Relaxed point defects in AgCd2AlSe4 (I-42m)

Each is one defect in a periodic cell, named by the atoms that it adds and removes. Nearby atoms may have rearranged, and its site needn't be the most stable one. Unless it was free, the lattice is the bulk crystal's, which may come from another functional.

Ag in place of one Al atom (Ag7Al5Cd12Se24, charge -2), relaxed in r2SCAN+rVV10:
48
Lattice="3.0251 -9.0752 -5.745 3.0251 9.0752 -5.745 9.0752 -3.0251 5.745" pbc="T T T"
Cd 5.963 -3.016 -8.658
Se 4.515 -1.518 -7.191
Se 7.573 1.508 -7.193
Se 7.414 -4.573 -7.078
Se 10.682 -1.393 -7.135
Se 4.686 4.637 -7.106
Ag 6.05 -0.017 -5.761
Al 6.036 -5.975 -5.746
Ag 15.074 -3.059 -5.657
Ag 9.084 -2.995 -5.736
Al 12.051 -0.02 -5.743
Ag 3.093 3.071 -5.696
Al 6.061 6.032 -5.738
Se 7.498 -7.428 -4.523
Se 10.664 -4.68 -4.483
Se 4.654 -4.55 -4.437
Se 13.456 -1.377 -4.39
Se 10.675 1.377 -4.385
Se 7.442 4.627 -4.385
Se 4.667 7.425 -4.404
Se 7.566 -1.513 -4.293
Se 4.54 1.484 -4.287
Cd 6.056 -8.988 -2.936
Cd 3.113 -6.052 -2.922
Cd 9.054 -6.044 -2.907
Cd 12.078 -3.098 -2.901
Cd 12.102 2.988 -2.87
Cd 9.071 6.04 -2.883
Cd 6.14 -3.039 -2.826
Cd 9.11 -0.122 -2.825
Cd 3.028 0.085 -2.786
Cd 5.96 3.027 -2.84
Se 10.41 -7.712 -1.362
Se 7.698 1.623 -1.401
Se 7.747 -4.46 -1.261
Se 4.427 -1.654 -1.327
Se 10.573 -1.65 -1.26
Se 10.476 4.412 -1.333
Se 1.552 1.648 -1.23
Ag 12.006 -6.054 -0.092
Ag 6.107 -0.029 -0.083
Ag 6.05 -6.045 -0.02
Al 9.155 -3.042 0.037
Al 9.051 2.997 -0.028
Se 7.696 -1.645 1.332
Se 10.431 1.583 1.284
Se 10.508 -4.43 1.422
Cd 9.078 -0.007 2.888

Ag in place of one Al atom (Ag7Al5Cd12Se24, charge -1, atomic moments summing to 0.7 μB), relaxed in r2SCAN+rVV10:
48
Lattice="3.0251 -9.0752 -5.745 3.0251 9.0752 -5.745 9.0752 -3.0251 5.745" pbc="T T T"
Cd 5.975 -2.999 -8.67
Se 4.503 -1.519 -7.18
Se 7.605 1.491 -7.189
Se 7.417 -4.571 -7.089
Se 10.676 -1.397 -7.126
Se 4.681 4.615 -7.096
Al 6.044 -5.985 -5.751
Ag 6.052 -0.01 -5.784
Ag 9.056 -2.978 -5.736
Ag 15.072 -3.05 -5.665
Al 12.058 -0.02 -5.75
Ag 3.104 3.034 -5.692
Al 6.056 6.024 -5.734
Se 7.505 -7.427 -4.526
Se 10.65 -4.667 -4.484
Se 4.654 -4.568 -4.432
Se 13.46 -1.379 -4.389
Se 10.687 1.389 -4.396
Se 7.45 4.618 -4.398
Se 4.665 7.433 -4.418
Se 7.547 -1.448 -4.284
Se 4.556 1.427 -4.264
Cd 6.079 -9.004 -2.96
Cd 3.106 -6.066 -2.914
Cd 9.057 -6.056 -2.903
Cd 12.075 -3.091 -2.916
Cd 12.103 2.99 -2.859
Cd 9.067 6.034 -2.88
Cd 6.099 -3.029 -2.828
Cd 9.141 -0.065 -2.809
Cd 2.985 0.046 -2.766
Cd 5.983 3.037 -2.841
Se 10.419 -7.705 -1.357
Se 7.691 1.626 -1.385
Se 7.736 -4.435 -1.299
Se 10.568 -1.652 -1.267
Se 4.42 -1.65 -1.318
Se 10.48 4.417 -1.331
Se 1.554 1.652 -1.238
Ag 12.015 -6.067 -0.061
Ag 6.106 -0.033 -0.072
Ag 6.079 -6.041 -0.023
Al 9.132 -3.036 0.039
Al 9.059 3.006 -0.029
Se 7.686 -1.643 1.336
Se 10.444 1.579 1.29
Se 10.495 -4.438 1.404
Cd 9.069 -0.008 2.887

Cd in place of one Se atom (Ag6Al6Cd13Se23, charge -2), relaxed in r2SCAN+rVV10:
48
Lattice="3.0251 -9.0752 -5.745 3.0251 9.0752 -5.745 9.0752 -3.0251 5.745" pbc="T T T"
Cd 6.08 -2.826 -8.704
Se 10.479 -1.176 -7.346
Se 7.474 -4.545 -7.211
Se 4.989 4.333 -7.124
Se 4.552 -1.421 -7.041
Cd 6.885 2.096 -6.769
Ag 9.057 -2.853 -5.865
Al 11.934 -0.013 -5.87
Al 6.119 -5.898 -5.807
Ag 3.159 3.112 -5.67
Al 6.07 5.88 -5.672
Al 5.774 0.138 -5.598
Se 7.57 -7.364 -4.604
Se 13.31 -1.476 -4.64
Se 10.72 -4.531 -4.538
Se 4.623 -4.69 -4.426
Se 7.326 -1.364 -4.431
Se 7.606 4.489 -4.413
Se 4.874 7.452 -4.369
Se 10.697 1.367 -4.342
Se 4.313 1.292 -4.064
Cd 3.776 -7.412 -3.788
Cd 9.11 -5.95 -3.012
Cd 6 -3.078 -2.91
Cd 12.113 -2.969 -2.855
Cd 9.023 -0.081 -2.882
Cd 6.025 2.959 -2.923
Cd 8.975 6.083 -2.799
Cd 12.294 2.71 -2.748
Cd 2.78 -0.158 -2.523
Cd 6.144 -7.903 -2.345
Se 10.498 4.292 -1.48
Se 10.365 -7.621 -1.374
Se 7.816 -4.297 -1.386
Se 4.441 -1.741 -1.252
Se 10.541 -1.548 -1.253
Se 7.667 1.594 -1.327
Se 1.501 1.71 -1.176
Ag 6.295 -6.133 -0.22
Ag 12.064 -6.115 0.008
Ag 6.108 -0.119 -0.005
Al 9.078 3.034 -0.036
Al 9.162 -2.997 0.071
Ag 12.055 5.712 0.051
Se 10.44 -4.513 1.43
Se 7.715 -1.661 1.429
Se 10.473 1.681 1.354
Cd 9.057 0.075 2.918

Cd in place of one Se atom (Ag6Al6Cd13Se23, charge -4), loosely relaxed in r2SCAN+rVV10:
48
Lattice="3.0251 -9.0752 -5.745 3.0251 9.0752 -5.745 9.0752 -3.0251 5.745" pbc="T T T"
Ag 5.96 -0.013 -11.15
Cd 6.048 -2.804 -8.61
Se 7.503 -4.581 -7.251
Se 10.686 -1.526 -7.063
Se 4.442 -1.443 -7.003
Se 4.632 4.732 -7.004
Cd 7.345 1.145 -6.829
Al 6.1 -5.975 -5.92
Ag 8.821 -2.812 -5.652
Al 12.007 -0.092 -5.698
Ag 3.122 3.065 -5.657
Al 5.957 6.061 -5.547
Al 5.831 -0.18 -5.421
Se 7.662 -7.37 -4.776
Se 4.64 -4.503 -4.832
Se 10.785 -4.494 -4.568
Se 10.479 1.472 -4.635
Se 7.542 4.472 -4.579
Se 13.596 -1.119 -4.229
Se 4.832 7.643 -4.16
Se 4.401 1.291 -4.141
Se 7.082 -1.696 -4.004
Cd 9.266 -6.074 -3.133
Cd 9.01 -0.124 -3.096
Cd 6.099 2.977 -2.969
Cd 12.191 -2.892 -2.914
Cd 11.971 2.816 -2.908
Cd 8.989 5.913 -2.892
Cd 6.416 -8.438 -2.634
Cd 3.598 -5.84 -2.648
Cd 2.852 -0.161 -2.622
Cd 5.683 -3.564 -2.536
Se 10.32 -7.85 -1.489
Se 8.092 -4.371 -1.52
Se 7.806 1.631 -1.412
Se 10.546 -1.485 -1.337
Se 10.595 4.465 -1.32
Se 4.388 -1.679 -1.166
Se 1.522 1.597 -1.227
Ag 6.063 -5.953 -1.029
Ag 11.748 -6.106 -0.232
Ag 6.27 -0.12 -0.133
Al 9.145 3.075 -0.051
Al 9.25 -2.996 0
Se 7.724 -1.742 1.343
Se 10.439 -4.507 1.414
Se 10.495 1.705 1.375
Cd 9.127 -0.041 2.836

Cd in place of one Se atom (Ag6Al6Cd13Se23, charge -1, atomic moments summing to 0.5 μB), relaxed in r2SCAN+rVV10:
48
Lattice="3.0251 -9.0752 -5.745 3.0251 9.0752 -5.745 9.0752 -3.0251 5.745" pbc="T T T"
Cd 6.074 -2.856 -8.71
Se 10.539 -1.207 -7.324
Se 7.539 -4.527 -7.233
Se 4.941 4.378 -7.172
Se 4.594 -1.415 -7.031
Cd 6.811 2.084 -6.768
Al 6.189 -5.881 -5.853
Al 12.01 -0.045 -5.856
Ag 9.071 -2.837 -5.844
Ag 3.162 3.106 -5.71
Al 6.025 5.903 -5.689
Ag 2.981 8.808 -5.573
Al 5.765 0.116 -5.535
Se 7.562 -7.376 -4.591
Se 4.698 -4.588 -4.52
Se 10.723 -4.53 -4.533
Se 13.361 -1.453 -4.509
Se 7.555 4.446 -4.483
Se 7.336 -1.373 -4.411
Se 10.671 1.307 -4.388
Se 4.878 7.483 -4.326
Se 4.279 1.294 -4.063
Cd 3.817 -7.069 -3.864
Cd 9.14 -5.986 -3.02
Cd 6.017 -3.049 -2.853
Cd 6.025 2.919 -2.928
Cd 8.969 6.017 -2.855
Cd 12.087 -3.021 -2.81
Cd 9.02 -0.101 -2.849
Cd 12.2 2.744 -2.785
Cd 2.763 -0.166 -2.514
Cd 6.056 -8.08 -2.429
Se 10.402 -7.647 -1.374
Se 7.801 -4.358 -1.396
Se 10.517 4.347 -1.427
Se 7.682 1.603 -1.326
Se 4.427 -1.729 -1.231
Se 10.519 -1.583 -1.237
Se 1.524 1.725 -1.151
Ag 6.293 -6.174 -0.23
Ag 12.024 -6.063 -0.019
Ag 6.115 -0.103 -0.002
Al 9.09 3.039 -0.028
Al 9.13 -3.028 0.073
Se 10.482 1.662 1.344
Se 10.421 -4.519 1.437
Se 7.694 -1.676 1.418
Cd 9.074 0.04 2.896

Cd in place of one Al atom (Ag6Al5Cd13Se24, charge -1), loosely relaxed in r2SCAN+rVV10:
48
Lattice="3.0251 -9.0752 -5.745 3.0251 9.0752 -5.745 9.0752 -3.0251 5.745" pbc="T T T"
Cd 6.008 -3.046 -8.673
Se 4.51 -1.535 -7.211
Se 7.59 1.531 -7.207
Se 7.424 -4.597 -7.075
Se 10.691 -1.394 -7.126
Se 4.677 4.646 -7.106
Ag 9.101 -3.016 -5.774
Ag 3.06 3.073 -5.751
Al 6.039 -6.002 -5.745
Ag 15.088 -3.049 -5.694
Cd 6.05 -0.007 -5.748
Al 12.063 -0.012 -5.747
Al 6.058 6.033 -5.739
Se 7.486 -7.435 -4.494
Se 10.668 -4.676 -4.464
Se 4.654 -4.58 -4.433
Se 13.466 -1.389 -4.407
Se 10.685 1.381 -4.39
Se 7.443 4.636 -4.387
Se 4.658 7.432 -4.417
Se 7.584 -1.534 -4.278
Se 4.516 1.513 -4.271
Cd 6.07 -9.032 -2.94
Cd 9.06 -6.052 -2.896
Cd 3.063 -6.038 -2.932
Cd 12.066 -3.064 -2.915
Cd 12.093 3.002 -2.867
Cd 6.095 -3.057 -2.815
Cd 9.116 -0.065 -2.818
Cd 3.006 0.037 -2.789
Cd 6.009 3.04 -2.826
Se 10.428 -7.703 -1.355
Se 7.692 1.622 -1.369
Se 7.731 -4.454 -1.281
Se 4.431 -1.644 -1.317
Se 10.546 -1.649 -1.281
Se 1.569 1.642 -1.258
Se 10.474 4.417 -1.331
Ag 12.017 -6.069 -0.041
Ag 6.069 -6.028 0.021
Al 9.13 -3.038 0.03
Ag 6.093 -0.02 -0.049
Al 9.062 3.009 -0.014
Se 7.69 -1.64 1.331
Se 10.44 1.586 1.295
Se 10.495 -4.431 1.398
Cd 6.055 -3.033 2.864
Cd 9.073 -0.008 2.884

Al in place of one Se atom (Ag6Al7Cd12Se23, charge +1), relaxed in r2SCAN+rVV10:
48
Lattice="3.0251 -9.0752 -5.745 3.0251 9.0752 -5.745 9.0752 -3.0251 5.745" pbc="T T T"
Cd 6.003 -2.983 -8.562
Se 4.636 4.559 -7.214
Se 7.476 -4.612 -7.125
Se 10.64 -1.427 -7.112
Se 4.754 -1.247 -7.054
Al 7.343 1.873 -6.602
Al 6.003 -5.952 -5.828
Al 5.931 5.982 -5.828
Ag 9.051 -3.058 -5.709
Ag 14.961 -2.955 -5.702
Ag 3.068 3.098 -5.685
Al 6.099 -0.021 -5.454
Se 4.609 -4.437 -4.657
Se 10.545 1.302 -4.476
Se 7.309 4.519 -4.453
Se 4.574 7.431 -4.48
Se 7.454 -7.261 -4.434
Se 10.763 -4.568 -4.389
Se 7.467 -1.535 -4.256
Se 13.499 -1.248 -4.341
Se 4.484 1.32 -4.286
Cd 6.404 -9.307 -3.322
Cd 3.388 -5.992 -2.972
Cd 9.163 -5.978 -2.867
Cd 11.999 2.923 -2.929
Cd 9.026 5.947 -2.882
Cd 5.94 -3.111 -2.83
Cd 12.148 -2.929 -2.83
Cd 5.962 2.878 -2.803
Cd 2.882 -0.079 -2.745
Cd 9.029 -0.081 -2.75
Se 7.721 -4.375 -1.359
Se 10.462 -7.656 -1.343
Se 4.391 -1.665 -1.267
Se 1.548 1.636 -1.272
Se 7.668 1.611 -1.269
Se 10.479 4.394 -1.343
Se 10.52 -1.597 -1.227
Ag 12.003 -5.813 -0.162
Al 9.063 -9.077 -0.054
Al 9.058 -2.975 0.045
Al 9.075 3.037 0.039
Ag 5.967 0.036 0.058
Ag 6.246 -5.831 0.187
Se 10.377 -4.445 1.377
Se 7.582 -1.63 1.357
Se 10.469 1.639 1.377
Cd 9.046 -0.016 2.865

Al in place of one Se atom (Ag6Al7Cd12Se23, charge +3), relaxed in r2SCAN+rVV10:
48
Lattice="3.0251 -9.0752 -5.745 3.0251 9.0752 -5.745 9.0752 -3.0251 5.745" pbc="T T T"
Cd 6.061 -3.015 -8.601
Se 10.681 -1.55 -7.189
Se 7.477 -4.584 -7.068
Se 4.763 -1.282 -7.11
Se 4.791 4.386 -7.125
Al 6.298 2.695 -5.962
Al 6.067 -6.015 -5.812
Ag 3.093 -2.945 -5.834
Ag 9.1 -3.067 -5.691
Al 6.069 0.083 -5.69
Ag 3.01 2.931 -5.651
Se 10.591 1.231 -4.56
Se 4.811 -4.468 -4.507
Se 13.42 -1.489 -4.53
Se 7.534 -1.328 -4.49
Se 4.634 7.376 -4.518
Se 7.495 -7.278 -4.386
Se 10.784 -4.637 -4.442
Se 7.324 4.465 -4.441
Se 4.625 1.375 -4.23
Cd 2.836 -5.722 -3.607
Cd 6.537 -9.417 -3.421
Cd 6.181 -2.907 -2.872
Cd 9.215 -5.984 -2.838
Cd 12.092 -3.033 -2.832
Cd 9.101 -0.083 -2.804
Cd 2.856 -0.09 -2.729
Cd 9.306 5.944 -2.749
Cd 6.047 2.904 -2.549
Se 7.681 -4.439 -1.362
Se 10.519 -7.688 -1.337
Se 10.505 -1.67 -1.277
Se 4.458 -1.643 -1.325
Se 1.58 1.665 -1.305
Se 10.618 4.239 -1.317
Se 7.741 1.497 -1.225
Al 9.053 -9.146 -0.175
Al 3.03 -3.06 -0.089
Ag 6.113 -6.023 0.028
Al 9.077 -3.074 0.017
Ag 5.959 0.02 0.123
Al 9.128 2.951 0.053
Se 10.486 -4.513 1.331
Se 7.629 -1.684 1.311
Se 10.542 1.584 1.381
Cd 8.909 -6.154 2.614
Cd 9.048 -0.029 2.813
Ag 9.078 -3.048 5.68

Al in place of one Se atom (Ag6Al7Cd12Se23, charge -1), relaxed in r2SCAN+rVV10:
48
Lattice="3.0251 -9.0752 -5.745 3.0251 9.0752 -5.745 9.0752 -3.0251 5.745" pbc="T T T"
Ag 6.145 -0.157 -11.309
Cd 6.059 -2.871 -8.662
Cd 6.016 3.094 -8.58
Se 7.431 -4.608 -7.176
Se 10.655 -1.451 -7.178
Se 4.569 -1.439 -7.02
Se 4.547 4.816 -7.012
Al 7.169 1.584 -6.945
Al 6.03 -5.961 -5.788
Ag 9.003 -2.993 -5.77
Al 12.048 -0.109 -5.782
Ag 3.117 3.043 -5.682
Al 5.978 -0.091 -5.567
Al 5.985 6.104 -5.622
Se 7.525 -7.375 -4.577
Se 7.49 4.45 -4.638
Se 4.585 -4.568 -4.513
Se 13.519 -1.394 -4.474
Se 10.739 -4.547 -4.435
Se 10.701 1.298 -4.358
Se 7.371 -1.55 -4.256
Se 4.511 1.311 -4.245
Se 4.887 7.625 -4.124
Cd 9.082 -5.957 -2.986
Cd 8.973 5.95 -2.996
Cd 6.033 3.021 -2.929
Cd 11.989 3.057 -2.857
Cd 5.904 -3.146 -2.763
Cd 12.168 -2.942 -2.841
Cd 9.017 -0.073 -2.845
Cd 2.882 -0.013 -2.697
Cd 6.334 -8.413 -2.445
Se 10.328 -7.691 -1.401
Se 7.694 1.674 -1.355
Se 7.738 -4.394 -1.322
Se 10.512 -1.581 -1.269
Se 10.448 4.52 -1.313
Se 4.381 -1.625 -1.249
Se 1.511 1.672 -1.242
Ag 6.318 -6.428 -0.459
Ag 11.919 -6.076 -0.081
Ag 6.118 -0.022 -0.065
Al 9.104 -2.99 0.042
Al 9.083 3.071 0.004
Se 10.479 1.675 1.347
Se 10.441 -4.431 1.383
Se 7.664 -1.627 1.365
Cd 9.058 0.057 2.886

Al in place of one Se atom (Ag6Al7Cd12Se23, charge -3), relaxed in r2SCAN+rVV10:
48
Lattice="3.0251 -9.0752 -5.745 3.0251 9.0752 -5.745 9.0752 -3.0251 5.745" pbc="T T T"
Cd 6.041 -2.901 -8.632
Cd 6.268 2.714 -8.506
Cd 8.431 0.467 -7.958
Se 7.452 -4.63 -7.144
Se 10.639 -1.303 -7.139
Se 4.636 4.756 -7.12
Se 4.642 -1.35 -7.037
Al 7.441 2.287 -6.284
Al 6.047 -6.005 -5.776
Ag 9.09 -2.947 -5.768
Al 6.255 0.151 -5.839
Al 12.134 -0.132 -5.735
Ag 3.184 3.086 -5.703
Al 5.955 6.083 -5.672
Ag 3.077 8.897 -5.709
Se 4.549 -4.641 -4.534
Se 13.587 -1.488 -4.455
Se 7.445 4.62 -4.486
Se 7.27 -7.506 -4.408
Se 10.658 -4.649 -4.396
Se 7.345 -1.513 -4.357
Se 4.503 1.251 -4.343
Se 4.761 7.561 -4.259
Se 10.933 1.213 -4.169
Cd 8.935 -6.1 -2.985
Cd 5.962 2.979 -3.017
Cd 5.906 -3.147 -2.864
Cd 12.13 -3.001 -2.866
Cd 8.973 -0.071 -2.927
Cd 8.918 6.141 -2.928
Cd 2.918 -0.031 -2.77
Cd 12.066 3.143 -2.757
Se 10.386 -7.682 -1.37
Se 7.733 -4.353 -1.351
Se 7.636 1.64 -1.377
Se 10.338 4.505 -1.35
Se 4.389 -1.649 -1.291
Se 10.525 -1.538 -1.313
Se 1.529 1.663 -1.309
Ag 6.867 -6.725 -0.525
Ag 12.025 -6.015 -0.125
Al 9.114 -2.953 -0.02
Ag 5.951 0.077 0.008
Al 9.018 3.036 -0.015
Se 10.42 -4.424 1.326
Se 7.651 -1.588 1.299
Se 10.47 1.672 1.31
Cd 9.052 0.045 2.846

Al in place of one Se atom (Ag6Al7Cd12Se23, charge +2, atomic moments summing to 0.4 μB), relaxed in r2SCAN+rVV10:
48
Lattice="3.0251 -9.0752 -5.745 3.0251 9.0752 -5.745 9.0752 -3.0251 5.745" pbc="T T T"
Cd 6.022 -2.997 -8.553
Se 10.743 -1.539 -7.164
Se 7.495 -4.597 -7.097
Se 4.749 -1.222 -7.096
Se 4.709 4.414 -7.131
Al 6.817 2.569 -6.335
Al 6.042 -5.986 -5.836
Al 5.991 5.943 -5.817
Ag 9.039 -2.987 -5.714
Al 5.947 0.159 -5.558
Ag 3.011 3.032 -5.63
Se 4.692 -4.453 -4.62
Se 10.754 -4.576 -4.47
Se 7.464 -1.301 -4.455
Se 10.598 1.225 -4.527
Se 7.339 4.361 -4.521
Se 4.643 7.363 -4.466
Se 7.463 -7.276 -4.409
Se 13.511 -1.394 -4.446
Se 4.406 1.32 -4.175
Cd 6.542 -9.409 -3.376
Cd 3.272 -6.064 -3.218
Cd 6.054 -2.944 -2.952
Cd 12.07 2.781 -3.007
Cd 9.219 -5.996 -2.895
Cd 12.103 -2.98 -2.868
Cd 9.061 -0.082 -2.78
Cd 9.254 5.887 -2.829
Cd 2.811 -0.167 -2.679
Cd 5.958 2.84 -2.706
Se 7.741 -4.336 -1.477
Se 10.51 -7.666 -1.359
Se 10.594 4.23 -1.358
Se 4.427 -1.708 -1.276
Se 10.527 -1.623 -1.265
Se 1.548 1.628 -1.257
Se 7.692 1.553 -1.255
Ag 12.086 -5.865 -0.153
Al 9.11 -9.122 -0.12
Ag 6.389 -5.897 0.04
Al 9.085 -3.027 0.007
Al 9.092 2.991 0.037
Ag 12.03 5.98 -0.006
Ag 5.95 0.027 0.075
Se 10.401 -4.512 1.346
Se 7.608 -1.666 1.304
Se 10.477 1.628 1.41
Cd 9.054 -0.059 2.843

Al in place of one Se atom (Ag6Al7Cd12Se23, charge -2, atomic moments summing to 0.4 μB), relaxed in r2SCAN+rVV10:
48
Lattice="3.0251 -9.0752 -5.745 3.0251 9.0752 -5.745 9.0752 -3.0251 5.745" pbc="T T T"
Cd 6.036 -2.839 -8.605
Cd 6.111 2.941 -8.571
Se 10.658 -1.394 -7.183
Se 7.436 -4.577 -7.146
Se 4.617 -1.308 -7.009
Se 4.562 4.763 -7.047
Al 7.383 1.836 -6.713
Al 6.038 -5.975 -5.802
Ag 9.032 -2.917 -5.762
Al 12.082 -0.12 -5.771
Al 6.058 0.094 -5.585
Ag 3.095 3.09 -5.638
Al 5.979 6.04 -5.64
Ag 3.086 8.885 -5.624
Se 7.472 -7.426 -4.577
Se 4.564 -4.596 -4.554
Se 7.486 4.466 -4.615
Se 13.549 -1.444 -4.485
Se 10.685 -4.563 -4.403
Se 7.335 -1.511 -4.276
Se 10.834 1.228 -4.228
Se 4.461 1.324 -4.217
Se 4.828 7.569 -4.207
Cd 9.007 -6.015 -2.98
Cd 6.002 3.052 -2.951
Cd 8.897 5.983 -2.99
Cd 8.972 -0.055 -2.855
Cd 5.892 -3.168 -2.821
Cd 12.13 -2.925 -2.846
Cd 12.025 3.101 -2.791
Cd 2.866 -0.058 -2.701
Cd 5.996 -8.54 -2.56
Se 10.355 -7.671 -1.376
Se 7.722 -4.372 -1.329
Se 4.372 -1.67 -1.269
Se 10.502 -1.543 -1.264
Se 1.509 1.664 -1.263
Se 7.654 1.681 -1.344
Se 10.383 4.513 -1.325
Ag 6.739 -6.67 -0.536
Ag 12.004 -6.008 -0.152
Ag 6.088 -0.056 -0.065
Al 9.105 -2.981 0.024
Al 9.039 3.075 0.019
Se 10.432 -4.449 1.35
Se 7.658 -1.64 1.367
Se 10.454 1.712 1.38
Cd 9.039 0.047 2.881

Al in place of one Ag atom (Ag5Al7Cd12Se24, charge +2), loosely relaxed in r2SCAN+rVV10:
48
Lattice="3.0251 -9.0752 -5.745 3.0251 9.0752 -5.745 9.0752 -3.0251 5.745" pbc="T T T"
Cd 5.988 -3.031 -8.556
Cd 6.099 3.013 -8.552
Se 7.35 -4.734 -7.089
Se 10.662 -1.454 -7.074
Se 4.634 4.641 -7.072
Se 4.647 -1.387 -7.043
Se 7.46 1.414 -6.99
Ag 8.97 -3.076 -5.775
Al 5.993 -6.094 -5.669
Al 6.037 0.002 -5.683
Ag 3.034 2.99 -5.749
Ag 9.078 3.051 -5.666
Se 13.64 -1.555 -4.488
Se 4.5 7.598 -4.473
Se 7.458 -7.496 -4.436
Se 4.602 -4.658 -4.399
Se 10.679 -4.633 -4.444
Se 7.435 -1.428 -4.391
Se 10.77 1.333 -4.419
Se 4.629 1.411 -4.366
Se 7.378 4.726 -4.382
Cd 9.06 -6.052 -2.886
Cd 3.037 -0.072 -2.906
Cd 9.086 -0.031 -2.903
Cd 6.047 3.029 -2.852
Cd 6.058 -9.004 -2.807
Cd 12.074 -3.097 -2.845
Cd 6.041 -3.047 -2.847
Se 10.49 -7.69 -1.354
Se 10.507 -1.619 -1.361
Se 7.809 1.726 -1.394
Se 7.662 -4.46 -1.325
Se 4.451 -1.581 -1.303
Se 1.472 1.472 -1.264
Se 10.629 4.57 -1.277
Al 9.098 -9.122 -0.075
Al 3.004 -2.978 -0.056
Al 9.091 -3.03 -0.053
Ag 6.153 0.1 -0.089
Ag 12.094 -6.052 -0.022
Al 12.097 6.045 -0.005
Al 9.13 3.065 0.065
Se 10.476 -4.428 1.299
Se 7.68 -1.61 1.252
Se 10.513 1.609 1.337
Cd 9.138 -6.079 2.813
Cd 6.051 -2.945 2.801
Cd 9.023 -0.001 2.814

Al in place of one Cd atom (Ag6Al7Cd11Se24, charge +1), relaxed in r2SCAN+rVV10:
48
Lattice="3.0251 -9.0752 -5.745 3.0251 9.0752 -5.745 9.0752 -3.0251 5.745" pbc="T T T"
Ag 6.041 0.031 -11.419
Cd 6.053 -3.055 -8.622
Al 6.055 3.016 -8.617
Se 7.325 1.475 -7.24
Se 4.789 4.543 -7.233
Se 4.644 -1.439 -7.064
Se 7.386 -4.648 -6.989
Se 10.744 -1.398 -7.036
Al 5.984 0.041 -5.76
Al 6.008 -6.117 -5.703
Ag 3.042 -3.055 -5.696
Ag 9.077 -3.023 -5.744
Se 7.42 -1.367 -4.469
Se 7.465 -7.462 -4.388
Se 10.743 -4.624 -4.425
Se 4.626 1.443 -4.403
Se 10.653 1.411 -4.445
Se 7.459 4.604 -4.389
Se 4.663 7.389 -4.442
Se 4.538 -4.782 -4.264
Se 13.599 -1.268 -4.265
Cd 6.081 -9.126 -2.898
Cd 9.111 -6.026 -2.886
Cd 6.047 -2.996 -2.881
Cd 3.009 0.001 -2.884
Cd 9.042 -0.008 -2.881
Cd 9.097 6.032 -2.866
Cd 12.116 -3.037 -2.833
Cd 6.008 3.047 -2.803
Se 7.667 -4.424 -1.367
Se 10.468 -1.619 -1.353
Se 10.516 -7.663 -1.346
Se 4.431 -1.613 -1.339
Se 1.593 1.602 -1.328
Se 7.685 1.642 -1.333
Se 10.539 4.436 -1.309
Ag 6.009 -6.059 -0.083
Ag 12.132 0.013 -0.086
Al 9.108 -9.014 0.011
Al 3.088 -3.069 -0.015
Al 9.07 -3.028 -0.012
Ag 6.065 0.012 -0.011
Al 9.111 3.028 -0.004
Se 10.472 -4.436 1.325
Se 7.666 -1.634 1.321
Se 10.516 1.598 1.298
Cd 9.055 -6.067 2.836
Cd 9.087 -0.009 2.835

Cd in place of one Ag atom (Ag11Al12Cd25Se48, charge +1), relaxed in r2SCAN+rVV10:
96
Lattice="-9.0752 -9.0752 -5.745 9.0752 -9.0752 -5.745 6.0501 -6.0501 11.49" pbc="T T T"
Cd 0.026 -15.096 -8.574
Se 1.402 -16.748 -7.063
Se -1.416 -13.501 -7.071
Se 4.674 -13.482 -7.084
Ag 3.021 -21.168 -5.749
Al -0.001 -18.147 -5.724
Ag 3.041 -15.11 -5.745
Al 0.003 -12.102 -5.744
Al 6.051 -12.101 -5.714
Se 4.652 -16.745 -4.416
Se 1.405 -13.506 -4.417
Se 7.461 -13.505 -4.412
Se -1.401 -10.699 -4.42
Se 4.642 -10.692 -4.415
Se -4.642 -7.463 -4.414
Se 1.394 -7.456 -4.416
Se 7.451 -7.459 -4.379
Cd 3.022 -18.139 -2.879
Cd 0.002 -15.128 -2.875
Cd 6.045 -15.129 -2.864
Cd -3.014 -12.1 -2.883
Cd 3.015 -12.106 -2.867
Cd -0.002 -9.081 -2.875
Cd -3.014 -6.058 -2.865
Cd 3.02 -6.065 -2.886
Cd 9.047 -12.131 -2.826
Cd 6.012 -9.11 -2.824
Cd -6.019 -9.046 -2.828
Se 4.433 -19.772 -1.336
Se 1.619 -16.532 -1.331
Se 7.676 -16.528 -1.334
Se -1.623 -13.724 -1.342
Se 4.427 -13.719 -1.332
Se -4.418 -10.488 -1.332
Se 1.622 -10.476 -1.337
Se 7.676 -10.474 -1.317
Se -1.618 -7.678 -1.331
Se 4.422 -7.66 -1.322
Se 1.619 -4.432 -1.339
Ag 6.05 -18.144 -0.005
Al 3.025 -15.128 -0.008
Al 9.072 -15.127 0
Ag 0.002 -12.106 -0.016
Ag 6.042 -12.101 0.013
Al -3.023 -9.073 0
Al 3.02 -9.08 0.001
Ag 0.004 -6.055 -0.001
Ag 6.036 -6.036 0.014
Al 3.025 -3.027 -0.035
Se 7.666 -19.772 1.334
Se 4.426 -16.527 1.327
Se 10.475 -16.545 1.322
Se -4.421 -13.727 1.316
Se 1.624 -13.717 1.324
Se 7.672 -13.727 1.331
Se -1.609 -10.478 1.323
Se 4.422 -10.478 1.334
Se 10.479 -10.481 1.339
Se 1.621 -7.674 1.327
Se 7.664 -7.667 1.333
Se 4.4 -4.402 1.336
Se 1.622 -1.622 1.363
Cd 0.029 -15.159 2.824
Cd 12.072 -15.098 2.821
Cd -3.052 -12.068 2.826
Cd 3.033 -18.151 2.86
Cd 9.069 -18.143 2.885
Cd 6.047 -15.127 2.868
Cd 3.03 -12.107 2.873
Cd 9.064 -12.101 2.868
Cd 0.002 -9.068 2.871
Cd 6.05 -9.082 2.868
Cd 3.024 -6.06 2.864
Se 1.405 -16.745 4.406
Se 7.447 -16.747 4.412
Se -1.402 -13.506 4.378
Se 4.647 -13.507 4.41
Se 10.697 -13.514 4.407
Se 1.377 -10.725 4.405
Se 7.452 -10.7 4.413
Se 4.644 -7.458 4.404
Se 1.414 -4.655 4.416
Ag 3.034 -15.131 5.738
Ag 9.066 -15.121 5.742
Al 6.049 -12.105 5.736
Al 12.1 -12.104 5.71
Ag 3.017 -9.084 5.721
Ag 9.089 -9.096 5.738
Al 6.05 -6.055 5.72
Al 0.002 -12.101 5.776
Se 4.632 -10.704 7.064
Se 10.72 -10.726 7.078
Se 7.452 -7.458 7.058
Cd 6.078 -9.112 8.568
Se 4.43 -7.674 10.122
Cd 6.049 -6.051 11.487
